Relaxed structures: P-421m BaSe3(100) on F-43m SiC(110)

3 cells of BaSe3(100) on 7 of SiC(110), with [001] along [001]; the film is strained by +2.9% and −1.8% in the plane and +0.3% along its normal. The learned potential PET-MAD placed the film on the substrate, for up to three pairs of terminations. DFT then relaxed up to 6 Å on each side of the interface, with the rest of the substrate held and the rest of the film rigid, and the same atoms of each slab alone.

The interface (21 Ba, 84 C, 63 Se and 84 Si atoms), relaxed in r2SCAN+rVV10:
252
Lattice="0 4.3503 0 -21.5331 0 0 0 0 57.6" pbc="T T F"
C -18.459 1.129 7.122
C -15.383 1.129 7.122
C -12.307 1.129 7.122
C -9.231 1.129 7.122
C -6.155 1.129 7.122
C -3.079 1.129 7.122
C -0.002 1.129 7.122
Si -19.999 1.952 7.359
Si -16.923 1.952 7.359
Si -13.846 1.952 7.359
Si -10.77 1.952 7.359
Si -7.694 1.952 7.359
Si -4.618 1.952 7.359
Si -1.542 1.952 7.359
Si -18.458 0.003 8.591
Si -15.382 0.003 8.591
Si -12.306 0.003 8.591
Si -9.23 0.003 8.591
Si -6.154 0.003 8.591
Si -3.077 0.003 8.591
Si -0.001 0.003 8.591
C -19.997 3.291 8.628
C -16.921 3.291 8.628
C -13.845 3.291 8.628
C -10.768 3.291 8.628
C -7.692 3.291 8.628
C -4.616 3.291 8.628
C -1.54 3.291 8.628
C -18.459 1.085 10.173
C -15.382 1.085 10.173
C -12.306 1.085 10.173
C -9.23 1.085 10.173
C -6.154 1.085 10.173
C -3.078 1.085 10.173
C -0.002 1.085 10.173
Si -19.996 2.173 10.199
Si -16.92 2.173 10.199
Si -13.844 2.173 10.199
Si -10.768 2.173 10.199
Si -7.692 2.173 10.199
Si -4.616 2.173 10.199
Si -1.539 2.173 10.199
Si -18.458 0.003 11.713
Si -15.382 0.003 11.713
Si -12.306 0.003 11.713
Si -9.229 0.003 11.713
Si -6.153 0.003 11.713
Si -3.077 0.003 11.713
Si -0.001 0.003 11.713
C -19.997 3.267 11.717
C -16.921 3.267 11.717
C -13.844 3.267 11.717
C -10.768 3.267 11.717
C -7.692 3.267 11.717
C -4.616 3.267 11.717
C -1.54 3.267 11.717
C -18.457 1.088 13.252
C -15.381 1.088 13.252
C -12.305 1.088 13.252
C -9.229 1.088 13.252
C -6.152 1.088 13.252
C -3.076 1.088 13.252
C 0 1.088 13.252
Si -19.995 2.175 13.252
Si -16.919 2.175 13.252
Si -13.843 2.175 13.252
Si -10.767 2.175 13.252
Si -7.69 2.175 13.252
Si -4.614 2.175 13.252
Si -1.538 2.175 13.252
Si -18.457 0 14.79
Si -15.381 0 14.79
Si -12.305 0 14.79
Si -9.229 0 14.79
Si -6.152 0 14.79
Si -3.076 0 14.79
Si 0 0 14.79
C -19.995 3.263 14.79
C -16.919 3.263 14.79
C -13.843 3.263 14.79
C -10.767 3.263 14.79
C -7.69 3.263 14.79
C -4.614 3.263 14.79
C -1.538 3.263 14.79
C -18.457 1.088 16.328
C -15.381 1.088 16.328
C -12.305 1.088 16.328
C -9.229 1.088 16.328
C -6.152 1.088 16.328
C -3.076 1.088 16.328
C 0 1.088 16.328
Si -19.995 2.175 16.328
Si -16.919 2.175 16.328
Si -13.843 2.175 16.328
Si -10.767 2.175 16.328
Si -7.69 2.175 16.328
Si -4.614 2.175 16.328
Si -1.538 2.175 16.328
Si -18.457 0 17.866
Si -15.381 0 17.866
Si -12.305 0 17.866
Si -9.229 0 17.866
Si -6.152 0 17.866
Si -3.076 0 17.866
Si 0 0 17.866
C -19.995 3.263 17.866
C -16.919 3.263 17.866
C -13.843 3.263 17.866
C -10.767 3.263 17.866
C -7.69 3.263 17.866
C -4.614 3.263 17.866
C -1.538 3.263 17.866
C -21.527 1.087 19.403
C -18.46 1.09 19.406
C -15.379 1.095 19.394
C -12.304 1.092 19.411
C -9.227 1.088 19.408
C -6.146 1.087 19.409
C -3.073 1.085 19.409
Si -19.994 2.176 19.415
Si -16.92 2.176 19.387
Si -13.837 2.18 19.415
Si -10.761 2.183 19.417
Si -7.691 2.178 19.412
Si -4.611 2.174 19.414
Si -1.536 2.172 19.392
Si -15.365 0 20.915
C -16.923 3.279 20.906
C -7.682 3.259 20.948
C -1.529 3.271 20.918
Si -21.51 4.347 20.933
Si -18.473 4.349 20.938
Si -6.14 4.336 20.936
Si -3.083 4.337 20.942
Si -12.301 0.007 20.95
Si -9.227 0.003 20.954
C -19.989 3.247 20.975
C -4.6 3.238 20.967
C -13.844 3.261 20.966
C -10.765 3.261 20.956
C -15.394 1.093 22.44
Si -16.923 2.146 22.382
Si -1.528 2.139 22.4
C -21.519 1.1 22.47
C -18.456 1.089 22.495
C -12.326 1.146 22.525
C -9.22 1.1 22.496
C -6.128 1.108 22.501
C -3.046 1.059 22.504
Si -7.687 2.164 22.516
Si -19.988 2.219 22.597
Si -13.874 2.214 22.568
Si -10.753 2.191 22.554
Si -4.578 2.175 22.573
Si -6.141 4.12 23.764
Si -12.299 4.164 23.801
C -16.908 3.146 23.926
C -1.497 3.153 23.95
Si -15.45 4.312 23.92
Si -0.032 4.317 23.947
C -7.671 3.244 24.01
C -10.768 3.322 24.002
Si -18.399 4.27 23.967
Si -9.205 4.264 23.965
Si -3.02 4.252 24.01
C -4.584 3.31 24.096
C -13.892 3.361 24.122
C -19.993 3.392 24.166
Se -16.81 1.621 25.306
Se -1.506 1.652 25.316
Se -8.864 1.148 25.938
Ba -6.325 2.984 27.111
Ba -13.71 3.087 27.222
Se -2.712 3.814 27.202
Ba -20.543 3.019 27.332
Se -17.207 3.828 27.34
Se -10.101 3.891 27.273
Se -4.337 0.719 28.398
Se -11.609 0.865 28.516
Se -18.672 0.778 28.677
Se -15.117 0.92 29.239
Se -0.724 0.863 29.165
Se -7.881 0.933 29.273
Ba -2.939 3.006 30.582
Se -20.93 2.223 30.698
Se -13.719 2.264 30.701
Se -6.522 2.288 30.712
Ba -17.302 3.039 30.735
Ba -10.086 3.065 30.732
Se -19.49 0.956 32.101
Se -12.313 0.956 32.101
Se -5.135 0.956 32.101
Se -15.898 0.806 32.947
Se -8.721 0.806 32.947
Se -1.543 0.806 32.947
Ba -20.887 3.074 34.355
Ba -13.709 3.074 34.355
Ba -6.532 3.074 34.355
Se -17.324 3.87 34.355
Se -10.146 3.87 34.355
Se -2.968 3.87 34.355
Se -18.698 0.855 35.764
Se -11.52 0.855 35.764
Se -4.342 0.855 35.764
Se -15.112 1.006 36.612
Se -7.934 1.006 36.612
Se -0.757 1.006 36.612
Se -20.858 2.292 38.013
Se -13.68 2.292 38.013
Se -6.502 2.292 38.013
Ba -17.297 3.086 38.017
Ba -10.119 3.086 38.017
Ba -2.942 3.086 38.017
Se -19.49 0.956 39.427
Se -12.313 0.956 39.427
Se -5.135 0.956 39.427
Se -15.898 0.806 40.274
Se -8.721 0.806 40.274
Se -1.543 0.806 40.274
Ba -20.887 3.074 41.681
Ba -13.709 3.074 41.681
Ba -6.532 3.074 41.681
Se -17.324 3.87 41.681
Se -10.146 3.87 41.681
Se -2.968 3.87 41.681
Se -18.698 0.855 43.091
Se -11.52 0.855 43.091
Se -4.342 0.855 43.091
Se -15.112 1.006 43.939
Se -7.934 1.006 43.939
Se -0.757 1.006 43.939
Se -20.861 2.328 45.285
Se -13.683 2.328 45.285
Se -6.505 2.328 45.285
Ba -17.255 3.127 45.37
Ba -10.077 3.127 45.37
Ba -2.9 3.127 45.37
Se -19.457 1.009 46.695
Se -12.279 1.009 46.695
Se -5.101 1.009 46.695
Se -16.01 0.877 47.759
Se -8.833 0.877 47.759
Se -1.655 0.877 47.759
Ba -20.797 3.126 48.777
Ba -13.62 3.126 48.777
Ba -6.442 3.126 48.777
Se -17.478 3.943 49.19
Se -10.301 3.943 49.19
Se -3.123 3.943 49.19
Se -18.938 0.901 50.488
Se -11.76 0.901 50.488
Se -4.582 0.901 50.488

The strained slab of P-421m BaSe3(100) alone (21 Ba and 63 Se atoms), relaxed in r2SCAN+rVV10:
84
Lattice="0 4.3503 0 -21.5331 0 0 0 0 38.4" pbc="T T F"
Se -15.61 0.861 6.76
Se -8.432 0.861 6.76
Se -1.255 0.861 6.76
Se -17.046 3.868 8.051
Se -9.868 3.868 8.051
Se -2.691 3.868 8.051
Ba -20.898 3.09 8.443
Ba -13.719 3.089 8.443
Ba -6.542 3.089 8.443
Se -18.507 0.823 9.476
Se -11.329 0.823 9.476
Se -4.152 0.823 9.476
Se -15.048 0.967 10.522
Se -7.87 0.967 10.522
Se -0.693 0.967 10.522
Ba -17.271 3.065 11.831
Ba -10.094 3.065 11.831
Ba -2.916 3.065 11.831
Se -20.828 2.29 11.925
Se -13.651 2.29 11.925
Se -6.473 2.29 11.925
Se -19.424 0.944 13.28
Se -12.247 0.944 13.28
Se -5.069 0.944 13.28
Se -15.832 0.795 14.126
Se -8.655 0.795 14.126
Se -1.477 0.795 14.126
Ba -20.821 3.062 15.534
Ba -13.643 3.062 15.534
Ba -6.466 3.062 15.534
Se -17.258 3.858 15.534
Se -10.08 3.858 15.534
Se -2.902 3.858 15.534
Se -18.632 0.843 16.943
Se -11.454 0.843 16.943
Se -4.276 0.843 16.943
Se -15.046 0.994 17.791
Se -7.868 0.994 17.791
Se -0.691 0.994 17.791
Se -20.792 2.28 19.192
Se -13.614 2.28 19.192
Se -6.436 2.28 19.192
Ba -17.231 3.074 19.196
Ba -10.053 3.074 19.196
Ba -2.876 3.074 19.196
Se -19.424 0.944 20.607
Se -12.247 0.944 20.607
Se -5.069 0.944 20.607
Se -15.832 0.795 21.453
Se -8.655 0.795 21.453
Se -1.477 0.795 21.453
Ba -20.821 3.062 22.861
Ba -13.643 3.062 22.861
Ba -6.466 3.062 22.861
Se -17.258 3.858 22.861
Se -10.08 3.858 22.861
Se -2.902 3.858 22.861
Se -18.632 0.843 24.27
Se -11.454 0.843 24.27
Se -4.276 0.843 24.27
Se -15.046 0.994 25.118
Se -7.868 0.994 25.118
Se -0.691 0.994 25.118
Se -20.795 2.316 26.464
Se -13.617 2.316 26.464
Se -6.439 2.316 26.464
Ba -17.189 3.115 26.549
Ba -10.011 3.115 26.549
Ba -2.834 3.115 26.549
Se -19.391 0.997 27.874
Se -12.213 0.997 27.874
Se -5.036 0.997 27.874
Se -15.944 0.866 28.938
Se -8.767 0.866 28.938
Se -1.589 0.866 28.938
Ba -20.732 3.114 29.956
Ba -13.554 3.114 29.956
Ba -6.376 3.114 29.956
Se -17.412 3.931 30.369
Se -10.235 3.931 30.369
Se -3.057 3.931 30.369
Se -18.872 0.889 31.667
Se -11.694 0.889 31.667
Se -4.516 0.889 31.667
